Relaxed structures from a DFT study of the reaction SiH3CH3(g) → SiH2CH3* + H* (dissociative adsorption) at the two atoms of one dimer (bare Si and bare Si) on clean Si(001)-2×1, with one Ge atom just under the site

They can include metastable forms and reference structures, such as a clean host or a free molecule. Learned potentials proposed many of the starting structures, and made any amorphous part.

A slab (CGeH38Si112), relaxed in r2SCAN+rVV10 with the first 64 atoms held:
152
Lattice="15.3748 0 0 0 15.3748 0 0 0 25" pbc="T T F"
H 1.922 0.789 6
H 5.766 0.789 6
H 9.609 0.789 6
H 13.453 0.789 6
H 1.922 3.055 6
H 5.766 3.055 6
H 9.609 3.055 6
H 13.453 3.055 6
H 1.922 4.633 6
H 5.766 4.633 6
H 9.609 4.633 6
H 13.453 4.633 6
H 1.922 6.899 6
H 5.766 6.899 6
H 9.609 6.899 6
H 13.453 6.899 6
H 1.922 8.476 6
H 5.766 8.476 6
H 9.609 8.476 6
H 13.453 8.476 6
H 1.922 10.742 6
H 5.766 10.742 6
H 9.609 10.742 6
H 13.453 10.742 6
H 1.922 12.32 6
H 5.766 12.32 6
H 9.609 12.32 6
H 13.453 12.32 6
H 1.922 14.586 6
H 5.766 14.586 6
H 9.609 14.586 6
H 13.453 14.586 6
Si 1.922 1.922 6.968
Si 5.766 1.922 6.968
Si 9.609 1.922 6.968
Si 13.453 1.922 6.968
Si 1.922 5.766 6.968
Si 5.766 5.766 6.968
Si 9.609 5.766 6.968
Si 13.453 5.766 6.968
Si 1.922 9.609 6.968
Si 5.766 9.609 6.968
Si 9.609 9.609 6.968
Si 13.453 9.609 6.968
Si 1.922 13.453 6.968
Si 5.766 13.453 6.968
Si 9.609 13.453 6.968
Si 13.453 13.453 6.968
Si 0 1.922 8.327
Si 3.844 1.922 8.327
Si 7.687 1.922 8.327
Si 11.531 1.922 8.327
Si 0 5.766 8.327
Si 3.844 5.766 8.327
Si 7.687 5.766 8.327
Si 11.531 5.766 8.327
Si 0 9.609 8.327
Si 3.844 9.609 8.327
Si 7.687 9.609 8.327
Si 11.531 9.609 8.327
Si 0 13.453 8.327
Si 3.844 13.453 8.327
Si 7.687 13.453 8.327
Si 11.531 13.453 8.327
Si 3.861 0 9.685
Si 7.626 0.001 9.683
Si 11.549 0 9.685
Si 15.311 0 9.682
Si 3.904 3.842 9.679
Si 7.671 3.842 9.683
Si 11.591 3.844 9.685
Si 15.353 3.844 9.687
Si 3.859 7.689 9.682
Si 7.625 7.687 9.681
Si 11.546 7.688 9.685
Si 15.308 7.688 9.681
Si 3.911 11.531 9.681
Si 7.677 11.531 9.685
Si 11.594 11.53 9.685
Si 15.358 11.531 9.687
Si 1.891 0 10.941
Si 9.582 0 10.941
Si 1.95 3.843 10.939
Si 9.635 3.843 10.946
Si 1.889 7.688 10.936
Si 9.578 7.686 10.941
Si 1.956 11.532 10.939
Si 9.641 11.524 10.949
Si 5.739 0.001 11.141
Si 13.425 0.001 11.143
Si 5.791 3.838 11.132
Si 13.477 3.847 11.148
Si 5.735 7.69 11.136
Si 13.424 7.688 11.142
Si 5.799 11.53 11.137
Si 13.482 11.532 11.146
Si 1.924 1.922 12.269
Si 9.613 1.92 12.273
Si 1.913 5.767 12.263
Si 9.618 5.764 12.258
Si 1.93 9.609 12.265
Si 9.617 9.603 12.275
Si 1.926 13.453 12.268
Si 9.612 13.453 12.267
Si 5.771 1.924 12.55
Si 5.741 5.76 12.524
Si 5.784 9.611 12.546
Si 5.771 13.452 12.545
Si 13.452 1.92 12.555
Si 13.443 5.772 12.557
Si 13.453 9.608 12.554
Si 13.453 13.456 12.554
Si 0.108 1.812 13.805
Si 7.798 1.81 13.805
Si 3.743 2.032 13.802
Si 11.428 2.034 13.815
Si 3.733 5.651 13.788
Si 11.398 5.682 13.782
Si 0.102 5.87 13.801
Ge 7.767 5.888 13.837
Si 0.114 9.5 13.799
Si 7.804 9.496 13.812
Si 3.755 9.723 13.793
Si 11.417 9.706 13.796
Si 3.746 13.346 13.8
Si 11.424 13.357 13.806
Si 0.109 13.558 13.805
Si 7.795 13.56 13.799
Si 2.868 0.001 14.537
Si 10.529 0.008 14.543
Si 0.992 3.841 14.534
Si 2.884 7.691 14.518
Si 0.998 11.53 14.534
Si 8.677 11.529 14.518
Si 8.691 3.83 14.55
Si 10.61 7.698 14.718
Si 0.667 7.684 15.245
Si 10.895 11.532 15.244
Si 3.216 3.846 15.26
Si 10.918 3.864 15.254
Si 3.223 11.53 15.257
Si 0.644 15.373 15.259
Si 8.303 15.37 15.263
Si 8.287 7.731 15.358
H 13.3 6.546 16.284
H 11.168 7.69 16.379
H 13.496 9.623 16.458
Si 12.519 7.466 17.134
C 13.261 9.137 17.407
H 14.192 9.029 17.969
H 12.58 9.781 17.965
H 12.041 6.8 18.366

A slab (CGeH38Si112), relaxed in r2SCAN+rVV10 with the first 64 atoms held:
152
Lattice="15.3748 0 0 0 15.3748 0 0 0 25" pbc="T T F"
H 1.922 0.789 6
H 5.766 0.789 6
H 9.609 0.789 6
H 13.453 0.789 6
H 1.922 3.055 6
H 5.766 3.055 6
H 9.609 3.055 6
H 13.453 3.055 6
H 1.922 4.633 6
H 5.766 4.633 6
H 9.609 4.633 6
H 13.453 4.633 6
H 1.922 6.899 6
H 5.766 6.899 6
H 9.609 6.899 6
H 13.453 6.899 6
H 1.922 8.476 6
H 5.766 8.476 6
H 9.609 8.476 6
H 13.453 8.476 6
H 1.922 10.742 6
H 5.766 10.742 6
H 9.609 10.742 6
H 13.453 10.742 6
H 1.922 12.32 6
H 5.766 12.32 6
H 9.609 12.32 6
H 13.453 12.32 6
H 1.922 14.586 6
H 5.766 14.586 6
H 9.609 14.586 6
H 13.453 14.586 6
Si 1.922 1.922 6.968
Si 5.766 1.922 6.968
Si 9.609 1.922 6.968
Si 13.453 1.922 6.968
Si 1.922 5.766 6.968
Si 5.766 5.766 6.968
Si 9.609 5.766 6.968
Si 13.453 5.766 6.968
Si 1.922 9.609 6.968
Si 5.766 9.609 6.968
Si 9.609 9.609 6.968
Si 13.453 9.609 6.968
Si 1.922 13.453 6.968
Si 5.766 13.453 6.968
Si 9.609 13.453 6.968
Si 13.453 13.453 6.968
Si 0 1.922 8.327
Si 3.844 1.922 8.327
Si 7.687 1.922 8.327
Si 11.531 1.922 8.327
Si 0 5.766 8.327
Si 3.844 5.766 8.327
Si 7.687 5.766 8.327
Si 11.531 5.766 8.327
Si 0 9.609 8.327
Si 3.844 9.609 8.327
Si 7.687 9.609 8.327
Si 11.531 9.609 8.327
Si 0 13.453 8.327
Si 3.844 13.453 8.327
Si 7.687 13.453 8.327
Si 11.531 13.453 8.327
Si 3.862 0 9.685
Si 7.625 0.001 9.682
Si 11.549 0 9.684
Si 15.312 0.001 9.681
Si 3.906 3.842 9.679
Si 7.672 3.843 9.685
Si 11.591 3.843 9.685
Si 15.355 3.843 9.686
Si 3.859 7.689 9.684
Si 7.624 7.687 9.683
Si 11.545 7.689 9.685
Si 15.308 7.688 9.68
Si 3.911 11.53 9.683
Si 7.673 11.531 9.685
Si 11.592 11.53 9.685
Si 15.359 11.531 9.686
Si 1.892 0 10.94
Si 9.581 0.003 10.939
Si 1.951 3.842 10.938
Si 9.637 3.845 10.948
Si 1.888 7.689 10.937
Si 9.578 7.689 10.943
Si 1.955 11.531 10.94
Si 9.638 11.526 10.947
Si 5.739 0 11.142
Si 13.427 0.002 11.14
Si 5.791 3.839 11.135
Si 13.478 3.845 11.145
Si 5.735 7.69 11.139
Si 13.424 7.689 11.14
Si 5.798 11.526 11.143
Si 13.482 11.533 11.142
Si 1.925 1.922 12.268
Si 9.612 1.92 12.272
Si 1.913 5.766 12.262
Si 9.62 5.767 12.263
Si 1.925 9.608 12.268
Si 9.612 9.608 12.274
Si 1.926 13.453 12.268
Si 9.61 13.456 12.262
Si 5.739 5.761 12.53
Si 13.452 9.611 12.55
Si 5.771 13.45 12.546
Si 13.457 13.457 12.548
Si 5.772 1.922 12.551
Si 13.454 1.92 12.552
Si 13.446 5.77 12.551
Si 5.782 9.606 12.556
Si 0.109 1.81 13.804
Si 7.799 1.805 13.807
Si 3.743 2.03 13.802
Si 11.43 2.036 13.812
Si 3.728 5.654 13.794
Si 11.408 5.678 13.783
Si 0.101 5.867 13.797
Ge 7.769 5.883 13.84
Si 0.106 9.5 13.802
Si 7.807 9.489 13.823
Si 3.746 9.715 13.8
Si 11.417 9.712 13.786
Si 3.745 13.344 13.801
Si 11.427 13.363 13.793
Si 0.11 13.559 13.803
Si 7.798 13.557 13.799
Si 2.867 -0.001 14.537
Si 10.532 0.011 14.539
Si 0.991 3.84 14.533
Si 8.694 3.824 14.55
Si 2.862 7.687 14.533
Si 0.995 11.528 14.534
Si 8.681 11.526 14.52
Si 10.628 7.701 14.717
Si 10.905 11.543 15.233
Si 3.214 3.844 15.261
Si 10.921 3.862 15.254
Si 0.636 7.68 15.251
Si 3.219 11.528 15.257
Si 0.643 15.372 15.261
Si 8.308 15.366 15.265
Si 8.308 7.718 15.361
H 11.502 7.529 16.217
H 13.26 9.874 16.894
Si 11.511 8.299 17.581
H 13.979 8.414 17.599
H 10.354 9.212 17.565
C 13.159 9.129 17.685
H 11.308 7.175 18.522
H 13.244 9.644 18.646

A slab (CGeH38Si112), relaxed in r2SCAN+rVV10 with the first 64 atoms held:
152
Lattice="15.3748 0 0 0 15.3748 0 0 0 25" pbc="T T F"
H 1.922 0.789 6
H 5.766 0.789 6
H 9.609 0.789 6
H 13.453 0.789 6
H 1.922 3.055 6
H 5.766 3.055 6
H 9.609 3.055 6
H 13.453 3.055 6
H 1.922 4.633 6
H 5.766 4.633 6
H 9.609 4.633 6
H 13.453 4.633 6
H 1.922 6.899 6
H 5.766 6.899 6
H 9.609 6.899 6
H 13.453 6.899 6
H 1.922 8.476 6
H 5.766 8.476 6
H 9.609 8.476 6
H 13.453 8.476 6
H 1.922 10.742 6
H 5.766 10.742 6
H 9.609 10.742 6
H 13.453 10.742 6
H 1.922 12.32 6
H 5.766 12.32 6
H 9.609 12.32 6
H 13.453 12.32 6
H 1.922 14.586 6
H 5.766 14.586 6
H 9.609 14.586 6
H 13.453 14.586 6
Si 1.922 1.922 6.968
Si 5.766 1.922 6.968
Si 9.609 1.922 6.968
Si 13.453 1.922 6.968
Si 1.922 5.766 6.968
Si 5.766 5.766 6.968
Si 9.609 5.766 6.968
Si 13.453 5.766 6.968
Si 1.922 9.609 6.968
Si 5.766 9.609 6.968
Si 9.609 9.609 6.968
Si 13.453 9.609 6.968
Si 1.922 13.453 6.968
Si 5.766 13.453 6.968
Si 9.609 13.453 6.968
Si 13.453 13.453 6.968
Si 0 1.922 8.327
Si 3.844 1.922 8.327
Si 7.687 1.922 8.327
Si 11.531 1.922 8.327
Si 0 5.766 8.327
Si 3.844 5.766 8.327
Si 7.687 5.766 8.327
Si 11.531 5.766 8.327
Si 0 9.609 8.327
Si 3.844 9.609 8.327
Si 7.687 9.609 8.327
Si 11.531 9.609 8.327
Si 0 13.453 8.327
Si 3.844 13.453 8.327
Si 7.687 13.453 8.327
Si 11.531 13.453 8.327
Si 3.863 0 9.686
Si 7.627 0 9.684
Si 11.549 0 9.684
Si 15.312 0 9.681
Si 3.906 3.842 9.681
Si 7.669 3.843 9.685
Si 11.591 3.844 9.684
Si 15.355 3.844 9.685
Si 3.859 7.689 9.684
Si 7.623 7.687 9.682
Si 11.545 7.688 9.684
Si 15.309 7.688 9.68
Si 3.911 11.53 9.684
Si 7.671 11.532 9.685
Si 11.593 11.531 9.683
Si 15.36 11.531 9.685
Si 1.892 0 10.939
Si 9.582 0 10.944
Si 1.951 3.843 10.94
Si 9.635 3.843 10.946
Si 1.888 7.688 10.937
Si 9.577 7.686 10.941
Si 1.956 11.531 10.941
Si 9.637 11.53 10.942
Si 5.741 0 11.144
Si 13.426 0 11.139
Si 5.791 3.841 11.14
Si 13.479 3.845 11.142
Si 5.735 7.69 11.141
Si 13.424 7.688 11.138
Si 5.798 11.527 11.146
Si 13.483 11.533 11.138
Si 1.925 1.921 12.267
Si 9.614 1.921 12.273
Si 1.911 5.767 12.265
Si 9.62 5.763 12.261
Si 1.925 9.608 12.267
Si 9.612 9.61 12.263
Si 1.927 13.454 12.267
Si 9.614 13.452 12.27
Si 13.454 1.921 12.548
Si 5.74 5.764 12.536
Si 13.446 5.769 12.549
Si 13.453 9.611 12.543
Si 13.456 13.454 12.548
Si 5.772 1.922 12.555
Si 5.781 9.606 12.559
Si 5.773 13.451 12.552
Si 0.107 1.813 13.8
Si 7.802 1.808 13.81
Si 3.74 2.029 13.804
Si 11.433 2.032 13.808
Si 3.724 5.659 13.799
Si 11.408 5.673 13.78
Si 0.097 5.873 13.8
Ge 7.774 5.886 13.845
Si 0.104 9.502 13.799
Si 7.813 9.497 13.817
Si 3.744 9.713 13.803
Si 11.416 9.713 13.771
Si 3.743 13.347 13.804
Si 11.432 13.348 13.805
Si 0.109 13.56 13.8
Si 7.801 13.556 13.807
Si 2.856 0 14.538
Si 10.546 0.002 14.54
Si 0.988 3.844 14.531
Si 2.85 7.689 14.541
Si 0.993 11.53 14.532
Si 8.693 11.528 14.526
Si 8.7 3.826 14.554
Si 10.635 7.701 14.697
Si 10.918 11.521 15.247
Si 0.63 -0.001 15.261
Si 3.209 3.845 15.259
Si 10.929 3.857 15.255
Si 0.62 7.688 15.261
Si 3.215 11.53 15.257
Si 8.323 15.368 15.262
Si 8.321 7.73 15.355
H 11.566 7.696 16.16
Si 11.216 7.745 17.684
H 10.454 6.507 17.939
H 10.402 8.963 17.863
H 13.487 6.935 18.207
H 13.435 8.703 18.162
C 12.892 7.81 18.474
H 12.784 7.835 19.561
